Relaxed structures from a DFT study of these cases:
- the reaction O-H* + MoO2Cl2 → O-MoO2Cl* + HCl at a full inhibitor layer of (dimethylamino)trimethylsilane (bound by SiMe3(NMe2) + H* → SiC3H9* + C2H7N; 2.0 per nm²), less one molecule per cell, on β-Si3N4(0001) with 6.0 OH and 6.0 NH per nm²
- MoO2Cl2 adsorbed on a full inhibitor layer of (dimethylamino)trimethylsilane (bound by SiMe3(NMe2) + H* → SiC3H9* + C2H7N; 2.0 per nm²), less one molecule per cell, on β-Si3N4(0001) with 6.0 OH and 6.0 NH per nm²
- the reaction O-[C3H9Si]* + MoO2Cl2 → O-MoOCl2(O[C3H9Si])* at a full inhibitor layer of (dimethylamino)trimethylsilane (bound by SiMe3(NMe2) + H* → SiC3H9* + C2H7N; 2.0 per nm²), less one molecule per cell, on β-Si3N4(0001) with 6.0 OH and 6.0 NH per nm²
- the reaction O-[C3H9Si]* + MoO2Cl2 → O-MoOCl2(O[C3H9Si])* at a full inhibitor layer of (dimethylamino)trimethylsilane (bound by SiMe3(NMe2) + H* → SiC3H9* + C2H7N; 2.0 per nm²) on β-Si3N4(0001) with 6.0 OH and 6.0 NH per nm²
- the reaction O-H* + MoO2Cl2 → O-MoO2Cl* + HCl at a full inhibitor layer of (dimethylamino)trimethylsilane (bound by SiMe3(NMe2) + H* → SiC3H9* + C2H7N; 2.0 per nm²) on β-Si3N4(0001) with 6.0 OH and 6.0 NH per nm²
- MoO2Cl2 adsorbed on a full inhibitor layer of (dimethylamino)trimethylsilane (bound by SiMe3(NMe2) + H* → SiC3H9* + C2H7N; 2.0 per nm²) on β-Si3N4(0001) with 6.0 OH and 6.0 NH per nm²

They can include metastable forms and reference structures, such as a clean host or a free molecule. Learned potentials proposed many of the starting structures, and made any amorphous part.

A slab (C9ClH59MoN60O11Si48), relaxed in r2SCAN+rVV10 with the first 60 atoms held:
189
Lattice="13.1581 0 0 -6.5791 11.3953 0 0 0 27.5" pbc="T T F"
H 10.907 0.976 6
H 6.859 1.361 6
H 1.971 1.461 6
H 4.328 4.775 6
H 0.28 5.159 6
H 8.55 5.26 6
H -2.251 8.573 6
H 6.859 8.958 6
H 1.971 9.058 6
H 4.546 1.866 6.36
H -0.657 2.727 6.36
H 9.269 3.005 6.359
H -2.033 5.664 6.36
H 5.922 6.525 6.36
H 2.689 6.803 6.359
H 4.546 9.463 6.36
H -0.657 10.323 6.36
H -3.89 10.602 6.359
N 8.772 0 7.197
Si 10.487 0.212 7.197
Si 7.731 1.379 7.197
Si 1.52 2.207 7.197
N -0.203 2.392 7.197
N 4.609 2.426 7.197
N 8.752 2.779 7.197
N 2.193 3.798 7.197
Si 3.908 4.011 7.197
Si 1.152 5.177 7.197
Si 8.099 6.006 7.197
N -1.97 6.225 7.197
N 6.376 6.191 7.197
N 2.173 6.577 7.197
N -4.386 7.597 7.197
Si -2.672 7.809 7.197
Si 7.731 8.975 7.197
Si 1.52 9.804 7.197
N -0.203 9.989 7.197
N 4.609 10.023 7.197
N -4.406 10.375 7.197
N 4.386 0 8.649
N 10.985 1.02 8.649
N 1.97 1.372 8.649
N 6.783 1.406 8.649
Si 5.059 1.591 8.649
Si -1.152 2.42 8.649
Si 9.251 3.586 8.649
N -2.193 3.799 8.649
N 4.406 4.818 8.649
N 0.203 5.205 8.649
N 8.549 5.171 8.649
Si -1.52 5.389 8.649
Si 5.427 6.218 8.649
Si 2.672 7.384 8.649
N 4.386 7.597 8.649
N -2.173 8.617 8.649
N 1.97 8.969 8.649
N 6.782 9.003 8.649
Si 5.059 9.188 8.649
Si -1.152 10.017 8.649
Si -3.908 11.183 8.649
N 8.77 0.002 10.116
Si 10.49 0.205 10.11
Si 7.737 1.387 10.095
Si 1.51 2.207 10.101
N -0.218 2.385 10.104
N 4.611 2.407 10.103
N 8.764 2.785 10.09
N 2.192 3.798 10.114
Si 3.91 3.998 10.1
Si 1.161 5.188 10.096
Si 8.092 6.011 10.085
N -1.959 6.208 10.104
N 6.364 6.196 10.096
N 2.187 6.586 10.095
N -4.381 7.6 10.112
Si -2.66 7.797 10.106
Si 7.741 8.983 10.089
Si 1.506 9.808 10.091
N -0.221 9.992 10.1
N 4.626 10.016 10.105
N -4.4 10.389 10.103
N 6.789 1.423 11.541
Si 9.255 3.598 11.541
N 0.221 5.22 11.546
N 8.573 5.182 11.514
N 1.974 8.98 11.524
N 6.794 8.985 11.54
N 10.967 1.011 11.571
N 1.977 1.387 11.55
Si 5.069 1.575 11.564
Si -1.155 2.392 11.573
N 4.404 4.802 11.553
Si -1.496 5.375 11.564
Si 5.418 6.208 11.556
Si 2.669 7.403 11.555
N -2.161 8.589 11.566
Si 5.073 9.194 11.576
Si -1.15 9.994 11.576
Si -3.922 11.195 11.572
N -2.185 3.789 11.665
N 4.386 7.601 11.664
N -2.198 11.381 11.68
N -0.146 2.361 12.949
N 8.74 2.736 12.94
N 6.449 6.19 12.906
N -0.12 9.978 12.934
Si 7.72 1.346 13.001
Si 1.538 2.207 13.019
N 4.576 2.439 12.981
Si 3.899 4.02 13.011
Si 1.149 5.138 13.01
Si 8.129 6.004 12.97
N -1.984 6.226 12.991
N 2.171 6.524 12.955
Si -2.645 7.814 13.036
Si 7.753 8.902 12.959
Si 1.57 9.814 12.989
N 4.607 10.084 12.968
N -4.449 10.311 12.958
N 8.776 0.005 13.135
Si 10.481 0.24 13.052
N 2.202 3.791 13.126
N -4.35 7.571 13.111
H 4.092 1.815 13.627
H 9.51 2.673 13.6
H -2.495 5.603 13.618
H 2.938 6.461 13.619
H 4.32 9.463 13.719
H -3.767 10.376 13.709
H -0.597 2.708 13.787
H 5.955 6.214 13.788
H -0.559 10.347 13.769
H 5.997 1.965 14.162
H 8.43 4.227 14.18
H -0.577 5.725 14.18
H 1.894 8.046 14.217
O 6.755 1.372 14.322
O 4.39 4.884 14.3
O 0.183 5.131 14.328
O 8.618 5.176 14.285
O -2.186 8.648 14.348
O 6.793 8.828 14.33
O 2.151 8.981 14.271
O 10.877 1.093 14.392
O 2.101 1.454 14.357
H 1.619 0.7 14.721
H 8.473 2.908 15.728
H 10.002 3.824 15.774
H 0.386 7.352 15.78
Si 10.385 1.334 15.977
Si 4.379 4.807 15.966
H 6.094 6.573 15.994
Si -1.853 8.415 15.97
H 3.437 2.516 16.114
H -3.616 6.617 16.105
H 0.561 9.093 16.055
Mo 6.907 9.333 16.089
H 2.797 10.429 16.106
O -5.651 10.918 16.1
H 8.178 0.313 16.213
C 9.475 2.949 16.159
H 1.973 5.361 16.185
H 2.965 6.827 16.219
H 5.205 2.485 16.261
H 6.849 5.012 16.256
H -1.972 5.99 16.291
C -0.036 8.216 16.298
C 9.184 0.019 16.524
H -0.442 2.004 16.494
C 4.301 3.039 16.532
C 5.971 5.612 16.502
C -2.639 6.822 16.538
H -1.699 10.792 16.513
C 2.911 5.786 16.553
H -3.395 10.312 16.581
C -2.381 9.989 16.812
O 8.039 8.395 16.904
C 11.909 1.506 17.037
H 9.343 3.113 17.233
Cl 4.939 9.149 17.182
H 12.302 0.567 17.419
H 0.079 8.024 17.371
H 4.216 3 17.621
H 2.864 5.805 17.645
H 5.985 5.816 17.575
H -2.754 6.826 17.625
H 2.612 11.33 17.615
H 11.659 2.131 17.899
H -2.308 9.89 17.898

A slab (C9H60N60O9Si48), relaxed in r2SCAN+rVV10 with the first 60 atoms held:
186
Lattice="13.1581 0 0 -6.5791 11.3953 0 0 0 25" pbc="T T F"
H 10.907 0.976 6
H 6.859 1.361 6
H 1.971 1.461 6
H 4.328 4.775 6
H 0.28 5.159 6
H 8.55 5.26 6
H -2.251 8.573 6
H 6.859 8.958 6
H 1.971 9.058 6
H 4.546 1.866 6.36
H -0.657 2.727 6.36
H 9.269 3.005 6.359
H -2.033 5.664 6.36
H 5.922 6.525 6.36
H 2.689 6.803 6.359
H 4.546 9.463 6.36
H -0.657 10.323 6.36
H -3.89 10.602 6.359
N 8.772 0 7.197
Si 10.487 0.212 7.197
Si 7.731 1.379 7.197
Si 1.52 2.207 7.197
N -0.203 2.392 7.197
N 4.609 2.426 7.197
N 8.752 2.779 7.197
N 2.193 3.798 7.197
Si 3.908 4.011 7.197
Si 1.152 5.177 7.197
Si 8.099 6.006 7.197
N -1.97 6.225 7.197
N 6.376 6.191 7.197
N 2.173 6.577 7.197
N -4.386 7.597 7.197
Si -2.672 7.809 7.197
Si 7.731 8.975 7.197
Si 1.52 9.804 7.197
N -0.203 9.989 7.197
N 4.609 10.023 7.197
N -4.406 10.375 7.197
N 4.386 0 8.649
N 10.985 1.02 8.649
N 1.97 1.372 8.649
N 6.783 1.406 8.649
Si 5.059 1.591 8.649
Si -1.152 2.42 8.649
Si 9.251 3.586 8.649
N -2.193 3.799 8.649
N 4.406 4.818 8.649
N 0.203 5.205 8.649
N 8.549 5.171 8.649
Si -1.52 5.389 8.649
Si 5.427 6.218 8.649
Si 2.672 7.384 8.649
N 4.386 7.597 8.649
N -2.173 8.617 8.649
N 1.97 8.969 8.649
N 6.782 9.003 8.649
Si 5.059 9.188 8.649
Si -1.152 10.017 8.649
Si -3.908 11.183 8.649
N 8.77 0.002 10.118
Si 10.49 0.2 10.102
Si 7.738 1.391 10.098
Si 1.508 2.209 10.095
N -0.219 2.392 10.098
N 4.616 2.41 10.104
N 8.766 2.789 10.096
N 2.191 3.8 10.118
Si 3.911 3.998 10.102
Si 1.159 5.19 10.099
Si 8.087 6.008 10.095
N -1.963 6.209 10.104
N 6.36 6.19 10.098
N 2.187 6.588 10.096
N 8.77 7.598 10.118
Si -2.668 7.797 10.102
Si 7.738 8.988 10.099
Si 1.508 9.806 10.095
N -0.219 9.988 10.098
N 4.616 10.007 10.104
N -4.393 10.386 10.096
N 1.971 1.381 11.537
N 8.55 5.18 11.537
N 1.971 8.978 11.537
N 10.985 0.997 11.558
N 6.799 1.433 11.551
Si 5.079 1.584 11.568
Si -1.158 2.399 11.565
Si 9.25 3.602 11.554
N 4.405 4.796 11.558
N 0.22 5.231 11.551
Si -1.5 5.383 11.568
Si 5.422 6.198 11.565
Si 2.671 7.4 11.555
N -2.174 8.594 11.558
N 6.799 9.03 11.551
Si 5.079 9.181 11.568
Si -1.157 9.996 11.565
Si -3.909 11.199 11.555
N -2.19 3.794 11.662
N 4.389 7.593 11.663
N -2.19 11.391 11.663
N -0.137 2.4 12.924
N 6.442 6.198 12.925
N -0.137 9.997 12.924
Si 10.483 0.226 13.025
Si 7.73 1.343 13.015
Si 1.542 2.214 13.001
N 4.578 2.441 12.99
N 8.76 2.727 12.96
Si 3.903 4.024 13.025
Si 1.151 5.142 13.016
Si 8.121 6.013 13.001
N -2.001 6.24 12.99
N 2.181 6.526 12.96
Si -2.676 7.823 13.025
Si 7.73 8.94 13.016
Si 1.542 9.811 13.001
N 4.578 10.038 12.99
N -4.398 10.324 12.96
N 2.203 3.791 13.145
N -4.376 7.589 13.145
N 2.203 11.387 13.145
H 4.083 1.814 13.625
H 9.543 2.643 13.605
H -2.496 5.612 13.624
H 2.964 6.441 13.605
H 4.083 9.411 13.625
H -3.615 10.24 13.605
H -0.585 2.749 13.762
H 5.994 6.546 13.763
H -0.585 10.346 13.762
H 1.861 0.419 14.181
H 6.011 1.962 14.182
H 8.441 4.217 14.181
H -0.568 5.761 14.183
H 1.862 8.016 14.181
H 6.011 9.559 14.182
O 10.945 1.112 14.299
O 2.058 1.366 14.306
O 6.764 1.36 14.332
O 4.366 4.91 14.299
O 0.185 5.159 14.332
O 8.637 5.165 14.306
O -2.213 8.709 14.299
O 2.059 8.963 14.306
O 6.764 8.957 14.332
Si 10.957 1.181 15.962
H -1.316 3.506 15.981
H 10.072 3.511 16.004
Si 4.379 4.98 15.962
H 3.486 7.307 16.004
H 5.256 7.309 15.979
Si -2.199 8.781 15.961
H -3.1 11.105 16
H -1.33 11.113 15.975
H 8.526 0.792 16.242
H 0.243 0.875 16.172
H 6.824 4.683 16.163
H 0.247 8.492 16.159
H 2.841 3.072 16.315
H 6.002 3.123 16.294
H 1.95 4.59 16.253
H -3.732 6.869 16.314
H -0.569 6.93 16.299
H -4.627 8.386 16.258
H 2.838 10.671 16.324
H 5.993 10.712 16.292
C 10.961 2.997 16.383
C 4.376 6.796 16.382
C -2.208 10.598 16.379
C 9.441 0.329 16.619
C 12.516 0.372 16.572
C 2.868 4.122 16.62
C 5.944 4.179 16.569
C -3.707 7.918 16.621
C -0.631 7.987 16.57
H 10.974 3.137 17.467
H 4.39 6.937 17.466
H -2.195 10.741 17.463
H 9.419 0.372 17.711
H 12.57 0.422 17.663
H 2.851 4.155 17.712
H 6.002 4.235 17.66
H -3.721 7.948 17.714
H -0.571 8.049 17.66

A slab (C9Cl2H60MoN60O11Si48), relaxed in r2SCAN+rVV10 with the first 60 atoms held:
191
Lattice="13.1581 0 0 -6.5791 11.3953 0 0 0 27.5" pbc="T T F"
H 10.907 0.976 6
H 6.859 1.361 6
H 1.971 1.461 6
H 4.328 4.775 6
H 0.28 5.159 6
H 8.55 5.26 6
H -2.251 8.573 6
H 6.859 8.958 6
H 1.971 9.058 6
H 4.546 1.866 6.36
H -0.657 2.727 6.36
H 9.269 3.005 6.359
H -2.033 5.664 6.36
H 5.922 6.525 6.36
H 2.689 6.803 6.359
H 4.546 9.463 6.36
H -0.657 10.323 6.36
H -3.89 10.602 6.359
N 8.772 0 7.197
Si 10.487 0.212 7.197
Si 7.731 1.379 7.197
Si 1.52 2.207 7.197
N -0.203 2.392 7.197
N 4.609 2.426 7.197
N 8.752 2.779 7.197
N 2.193 3.798 7.197
Si 3.908 4.011 7.197
Si 1.152 5.177 7.197
Si 8.099 6.006 7.197
N -1.97 6.225 7.197
N 6.376 6.191 7.197
N 2.173 6.577 7.197
N -4.386 7.597 7.197
Si -2.672 7.809 7.197
Si 7.731 8.975 7.197
Si 1.52 9.804 7.197
N -0.203 9.989 7.197
N 4.609 10.023 7.197
N -4.406 10.375 7.197
N 4.386 0 8.649
N 10.985 1.02 8.649
N 1.97 1.372 8.649
N 6.783 1.406 8.649
Si 5.059 1.591 8.649
Si -1.152 2.42 8.649
Si 9.251 3.586 8.649
N -2.193 3.799 8.649
N 4.406 4.818 8.649
N 0.203 5.205 8.649
N 8.549 5.171 8.649
Si -1.52 5.389 8.649
Si 5.427 6.218 8.649
Si 2.672 7.384 8.649
N 4.386 7.597 8.649
N -2.173 8.617 8.649
N 1.97 8.969 8.649
N 6.782 9.003 8.649
Si 5.059 9.188 8.649
Si -1.152 10.017 8.649
Si -3.908 11.183 8.649
N 8.771 0.002 10.125
Si 10.491 0.199 10.1
Si 7.737 1.391 10.1
Si 1.505 2.209 10.098
N -0.223 2.389 10.103
N 4.614 2.409 10.104
N 8.769 2.786 10.095
N 2.19 3.798 10.12
Si 3.91 3.997 10.102
Si 1.161 5.19 10.097
Si 8.088 6.009 10.091
N -1.959 6.211 10.103
N 6.361 6.185 10.097
N 2.185 6.589 10.095
N -4.385 7.597 10.108
Si -2.666 7.798 10.1
Si 7.741 8.985 10.096
Si 1.506 9.806 10.097
N -0.22 9.997 10.097
N 4.621 10.009 10.101
N -4.397 10.389 10.098
N 1.951 1.382 11.549
Si 9.255 3.603 11.549
N 0.222 5.225 11.549
N 8.56 5.178 11.527
N 1.967 8.978 11.539
N 6.803 9.009 11.546
N 10.981 1.003 11.566
N 6.798 1.436 11.554
Si 5.075 1.587 11.573
Si -1.159 2.406 11.571
N 4.4 4.793 11.557
Si -1.496 5.389 11.567
Si 5.423 6.19 11.564
Si 2.671 7.402 11.555
N -2.171 8.6 11.551
Si 5.087 9.168 11.557
Si -1.163 10.006 11.561
Si -3.923 11.2 11.563
N 4.377 0.001 11.668
N -2.187 3.801 11.666
N 4.391 7.585 11.656
N 6.451 6.181 12.917
N -0.14 10.02 12.915
N 4.579 10.033 12.948
Si 10.47 0.184 12.995
Si 7.73 1.349 13.019
Si 1.526 2.214 13.015
N -0.161 2.402 12.952
N 4.573 2.446 12.992
N 8.772 2.721 12.951
Si 3.898 4.029 13.029
Si 1.152 5.147 13.014
Si 8.131 6.011 12.988
N -1.985 6.251 12.991
N 2.176 6.525 12.952
Si -2.668 7.833 13.022
Si 7.727 8.924 13.013
Si 1.535 9.804 13.007
N -4.429 10.328 12.967
N -4.362 7.583 13.113
N 2.195 3.79 13.16
N 2.2 11.388 13.157
H 4.093 1.819 13.638
H 9.528 2.687 13.63
H -2.503 5.625 13.61
H 2.936 6.477 13.626
H -3.651 10.252 13.619
H 4.226 9.418 13.679
H -0.565 2.878 13.752
H 6.009 6.51 13.765
H -0.585 10.375 13.752
H 1.824 0.428 14.223
H 6.026 1.991 14.203
H 8.43 4.234 14.209
H -0.575 5.773 14.158
H 1.792 8.022 14.24
O 2.032 1.373 14.326
O 6.782 1.394 14.344
O 4.379 4.923 14.29
O 0.175 5.168 14.326
O 8.664 5.174 14.294
O -2.215 8.729 14.289
O 2.011 8.964 14.321
O 10.965 0.978 14.381
O 6.83 8.821 14.364
H 6.169 9.494 14.566
H 3.741 0.024 15.701
H -1.072 11.269 15.761
Si -2.166 9.021 15.925
Si 4.34 5.044 15.95
H -2.21 5.624 15.989
H 2.076 6.095 15.957
H 3.362 7.313 15.988
H 6.251 6.631 16.11
Mo 11.13 0.921 16.227
H 3.025 2.954 16.236
H 6.81 4.959 16.2
H 0.255 8.731 16.238
Cl 4.555 9.95 16.164
C -2.01 10.864 16.151
H -0.536 7.158 16.306
H -4.06 7.452 16.329
O -1.544 2.691 16.369
H 4.755 2.656 16.437
C 3.061 6.332 16.366
H -4.58 9.128 16.397
C 6.012 5.639 16.506
C 3.949 3.365 16.65
C -0.633 8.205 16.6
H 0.762 4.523 16.704
C -3.771 8.447 16.672
H 9.613 4.938 16.906
O 9.661 0.983 17.006
C -2.503 5.26 16.974
H -2.031 11.094 17.221
H 2.948 6.433 17.448
Cl -0.185 0.55 17.631
Si -1.422 3.882 17.575
H 6.037 5.716 17.597
H 3.838 3.41 17.736
C 0.372 4.312 17.7
H -2.457 6.1 17.669
H -0.615 8.245 17.693
H -3.715 8.429 17.764
H 0.941 3.483 18.125
H 0.526 5.196 18.324
H 9.996 2.898 19.037
C 11.037 3.203 19.158
H 11.605 2.35 19.53
H -2.092 3.986 19.922

A slab (C6Cl2H52MoN60O11Si47), relaxed in r2SCAN+rVV10 with the first 60 atoms held:
179
Lattice="13.1581 0 0 -6.5791 11.3953 0 0 0 25" pbc="T T F"
H 10.907 0.976 6
H 6.859 1.361 6
H 1.971 1.461 6
H 4.328 4.775 6
H 0.28 5.159 6
H 8.55 5.26 6
H -2.251 8.573 6
H 6.859 8.958 6
H 1.971 9.058 6
H 4.546 1.866 6.36
H -0.657 2.727 6.36
H 9.269 3.005 6.359
H -2.033 5.664 6.36
H 5.922 6.525 6.36
H 2.689 6.803 6.359
H 4.546 9.463 6.36
H -0.657 10.323 6.36
H -3.89 10.602 6.359
N 8.772 0 7.197
Si 10.487 0.212 7.197
Si 7.731 1.379 7.197
Si 1.52 2.207 7.197
N -0.203 2.392 7.197
N 4.609 2.426 7.197
N 8.752 2.779 7.197
N 2.193 3.798 7.197
Si 3.908 4.011 7.197
Si 1.152 5.177 7.197
Si 8.099 6.006 7.197
N -1.97 6.225 7.197
N 6.376 6.191 7.197
N 2.173 6.577 7.197
N -4.386 7.597 7.197
Si -2.672 7.809 7.197
Si 7.731 8.975 7.197
Si 1.52 9.804 7.197
N -0.203 9.989 7.197
N 4.609 10.023 7.197
N -4.406 10.375 7.197
N 4.386 0 8.649
N 10.985 1.02 8.649
N 1.97 1.372 8.649
N 6.783 1.406 8.649
Si 5.059 1.591 8.649
Si -1.152 2.42 8.649
Si 9.251 3.586 8.649
N -2.193 3.799 8.649
N 4.406 4.818 8.649
N 0.203 5.205 8.649
N 8.549 5.171 8.649
Si -1.52 5.389 8.649
Si 5.427 6.218 8.649
Si 2.672 7.384 8.649
N 4.386 7.597 8.649
N -2.173 8.617 8.649
N 1.97 8.969 8.649
N 6.782 9.003 8.649
Si 5.059 9.188 8.649
Si -1.152 10.017 8.649
Si -3.908 11.183 8.649
Si 10.489 0.202 10.099
Si 7.738 1.387 10.1
Si 1.503 2.208 10.094
N -0.224 2.393 10.101
N 4.624 2.417 10.106
N 8.756 2.792 10.1
N 2.189 3.797 10.111
Si 3.906 3.998 10.088
Si 1.153 5.184 10.096
Si 8.088 6.011 10.096
N -1.97 6.209 10.101
N 6.361 6.189 10.097
N 2.19 6.58 10.104
N -4.388 7.601 10.116
Si -2.669 7.799 10.101
Si 7.743 8.992 10.095
Si 1.511 9.802 10.098
N -0.216 9.985 10.1
N 4.617 10.012 10.098
N -4.386 10.389 10.097
N 2.192 11.392 10.113
N 1.97 1.384 11.534
N 4.382 4.823 11.537
N 0.199 5.193 11.536
N 8.538 5.188 11.547
N 1.982 8.969 11.547
N 6.804 9.037 11.545
N 10.979 1.003 11.552
N 6.801 1.406 11.551
Si 5.09 1.598 11.576
Si -1.168 2.406 11.567
Si 9.224 3.602 11.57
Si -1.516 5.376 11.564
Si 5.422 6.212 11.561
Si 2.681 7.386 11.567
N 4.398 7.605 11.65
N -2.176 8.604 11.553
Si 5.086 9.191 11.559
Si -1.159 10.004 11.564
Si -3.901 11.209 11.555
N 4.395 0.009 11.67
N 10.947 3.793 11.672
N -0.149 2.38 12.928
N 6.422 6.21 12.944
N -0.137 9.987 12.926
Si 10.478 0.234 13.015
Si 7.721 1.336 13.021
Si 1.533 2.203 13.001
N 4.604 2.498 12.971
N 8.706 2.734 12.96
Si 3.858 4.016 12.96
Si 1.126 5.148 13.005
Si 8.11 6.029 13.005
N -2.009 6.247 12.98
N 2.178 6.511 12.966
Si -2.68 7.832 13.018
Si 7.737 8.964 13.007
Si 1.54 9.816 12.981
N 4.588 10.05 12.98
N -4.396 10.341 12.957
N 2.175 3.793 13.11
N -4.381 7.606 13.129
N 2.204 11.382 13.115
H -2.489 5.622 13.628
H 4.11 9.406 13.609
H -3.629 10.275 13.622
H 4.307 1.885 13.726
H 9.401 2.787 13.698
H 6.036 6.769 13.7
H -0.602 2.689 13.779
H 2.051 7.148 13.754
H -0.587 10.328 13.766
H -0.569 5.796 14.186
H 6.016 9.573 14.182
H 1.844 0.454 14.258
O 10.928 1.093 14.314
O 2.06 1.399 14.322
O 4.244 4.965 14.312
O 0.188 5.201 14.336
O 8.639 5.249 14.345
H 3.665 5.755 14.263
O -2.211 8.709 14.3
O 2.071 8.926 14.274
O 6.772 8.973 14.322
O 6.811 1.242 14.373
H 8.171 4.421 14.518
H 6.454 2.093 14.68
H 2.127 9.404 15.109
O 6.325 3.77 15.309
Si 10.846 1.121 15.971
H 10.54 3.593 15.996
Si -2.249 8.713 15.964
H 8.987 2.746 16.119
Cl 4.726 7.072 16.099
H -4.63 9.384 16.119
H -0.468 10.451 16.086
H 2.207 11.172 16.148
Mo 5.294 4.785 16.219
H -3.342 6.502 16.229
H 0.198 8.809 16.227
H -3.572 10.809 16.155
H 13.038 0.041 16.277
H 0.059 1.793 16.279
H -1.577 6.346 16.279
H 3.661 10.124 16.303
C 10.034 2.73 16.439
C -0.632 9.458 16.517
C -3.681 9.774 16.496
C 12.579 0.974 16.619
C -2.421 6.97 16.586
C 3.215 11.09 16.566
O 4.098 3.833 16.894
H 10.038 2.875 17.522
H -0.605 9.567 17.604
H -3.748 9.806 17.587
H 12.596 0.968 17.711
H -2.445 6.96 17.68
H 3.119 11.107 17.654
Cl 6.67 5.209 17.98

A slab (C6Cl2H52MoN60O11Si47), relaxed in r2SCAN+rVV10 with the first 60 atoms held:
179
Lattice="13.1581 0 0 -6.5791 11.3953 0 0 0 25" pbc="T T F"
H 10.907 0.976 6
H 6.859 1.361 6
H 1.971 1.461 6
H 4.328 4.775 6
H 0.28 5.159 6
H 8.55 5.26 6
H -2.251 8.573 6
H 6.859 8.958 6
H 1.971 9.058 6
H 4.546 1.866 6.36
H -0.657 2.727 6.36
H 9.269 3.005 6.359
H -2.033 5.664 6.36
H 5.922 6.525 6.36
H 2.689 6.803 6.359
H 4.546 9.463 6.36
H -0.657 10.323 6.36
H -3.89 10.602 6.359
N 8.772 0 7.197
Si 10.487 0.212 7.197
Si 7.731 1.379 7.197
Si 1.52 2.207 7.197
N -0.203 2.392 7.197
N 4.609 2.426 7.197
N 8.752 2.779 7.197
N 2.193 3.798 7.197
Si 3.908 4.011 7.197
Si 1.152 5.177 7.197
Si 8.099 6.006 7.197
N -1.97 6.225 7.197
N 6.376 6.191 7.197
N 2.173 6.577 7.197
N -4.386 7.597 7.197
Si -2.672 7.809 7.197
Si 7.731 8.975 7.197
Si 1.52 9.804 7.197
N -0.203 9.989 7.197
N 4.609 10.023 7.197
N -4.406 10.375 7.197
N 4.386 0 8.649
N 10.985 1.02 8.649
N 1.97 1.372 8.649
N 6.783 1.406 8.649
Si 5.059 1.591 8.649
Si -1.152 2.42 8.649
Si 9.251 3.586 8.649
N -2.193 3.799 8.649
N 4.406 4.818 8.649
N 0.203 5.205 8.649
N 8.549 5.171 8.649
Si -1.52 5.389 8.649
Si 5.427 6.218 8.649
Si 2.672 7.384 8.649
N 4.386 7.597 8.649
N -2.173 8.617 8.649
N 1.97 8.969 8.649
N 6.782 9.003 8.649
Si 5.059 9.188 8.649
Si -1.152 10.017 8.649
Si -3.908 11.183 8.649
Si 10.488 0.196 10.1
Si 7.741 1.388 10.094
Si 1.506 2.206 10.099
N -0.22 2.386 10.1
N 4.613 2.413 10.097
N 8.761 2.79 10.092
N 2.189 3.796 10.123
Si 3.909 4 10.098
Si 1.159 5.19 10.098
Si 8.088 6.011 10.094
N -1.96 6.211 10.101
N 6.361 6.194 10.098
N 2.185 6.588 10.096
N -4.388 7.602 10.117
Si -2.668 7.798 10.105
Si 7.736 8.989 10.102
Si 1.505 9.804 10.097
N -0.222 9.986 10.101
N 4.62 10.008 10.104
N -4.394 10.39 10.101
N 2.191 11.393 10.113
N 6.799 1.424 11.54
N 4.393 4.808 11.548
N 0.219 5.219 11.548
N 8.557 5.188 11.534
N 1.963 8.977 11.541
N 10.974 0.997 11.555
N 1.964 1.379 11.557
Si 5.084 1.584 11.553
Si -1.172 2.396 11.558
Si 9.241 3.605 11.55
N 10.96 3.789 11.649
Si -1.502 5.372 11.558
Si 5.42 6.206 11.563
Si 2.668 7.402 11.556
N -2.18 8.595 11.567
N 6.803 9.037 11.559
Si 5.08 9.187 11.573
Si -1.158 9.995 11.571
Si -3.902 11.197 11.559
N 4.387 7.599 11.661
N -2.189 11.394 11.654
N -0.16 2.402 12.924
N 6.44 6.19 12.92
N -0.152 9.989 12.939
Si 10.464 0.229 13.022
Si 7.72 1.345 13.009
Si 1.513 2.228 13
N 4.579 2.457 12.954
N 8.745 2.731 12.95
Si 3.897 4.028 13.005
Si 1.144 5.145 13.017
Si 8.118 6.016 13.001
N -2.007 6.219 12.973
N 2.178 6.52 12.955
Si -2.667 7.802 13.031
Si 7.731 8.943 13.029
Si 1.528 9.807 13.008
N 4.576 10.05 12.989
N -4.394 10.345 12.991
N -4.373 7.594 13.144
N 2.187 11.386 13.137
N 2.197 3.783 13.169
H 4.199 1.799 13.629
H 9.519 2.653 13.606
H -2.491 5.59 13.613
H 2.953 6.436 13.611
H 4.09 9.421 13.63
H -3.594 10.238 13.617
H -0.622 2.709 13.771
H 5.962 6.379 13.792
H -0.608 10.326 13.78
H 1.809 0.349 14.058
H 6.041 2.005 14.227
H 8.413 4.232 14.213
H -0.574 5.741 14.201
H 1.87 8.028 14.22
H 6.012 9.56 14.211
O 10.899 1.128 14.302
O 1.909 1.302 14.34
O 6.762 1.365 14.327
O 4.376 4.976 14.261
O 0.187 5.15 14.334
O 8.63 5.176 14.312
O -2.175 8.611 14.344
O 2.067 8.976 14.314
O 6.774 8.97 14.345
H 4.115 4.588 15.107
O 4.11 0.238 15.193
O 3.594 2.884 15.856
Si 10.8 1.131 15.967
H -2.696 5.976 15.977
Si -2.14 8.395 15.998
H -0.382 2.672 16.063
H -1.919 3.535 16.133
H -4.233 9.762 16.135
H 8.404 0.51 16.236
H 8.58 2.26 16.195
H -0.945 6.189 16.231
H 0.245 8.936 16.235
H 5.824 10.613 16.19
Mo 3.304 1.269 16.269
H 4.129 10.103 16.277
H -0.708 10.414 16.332
C 9.045 1.337 16.547
C -1.392 2.638 16.475
C -1.932 6.599 16.451
H -4.509 8.1 16.574
C -0.682 9.363 16.626
C 4.84 10.881 16.576
C -3.795 8.922 16.673
Cl 1.314 0.77 17.249
H -2.082 6.507 17.532
H 9.043 1.369 17.641
H -1.303 2.715 17.561
H -3.74 9.191 17.731
H -0.632 9.324 17.717
H 4.899 10.86 17.667
Cl 4.54 1.03 18.139
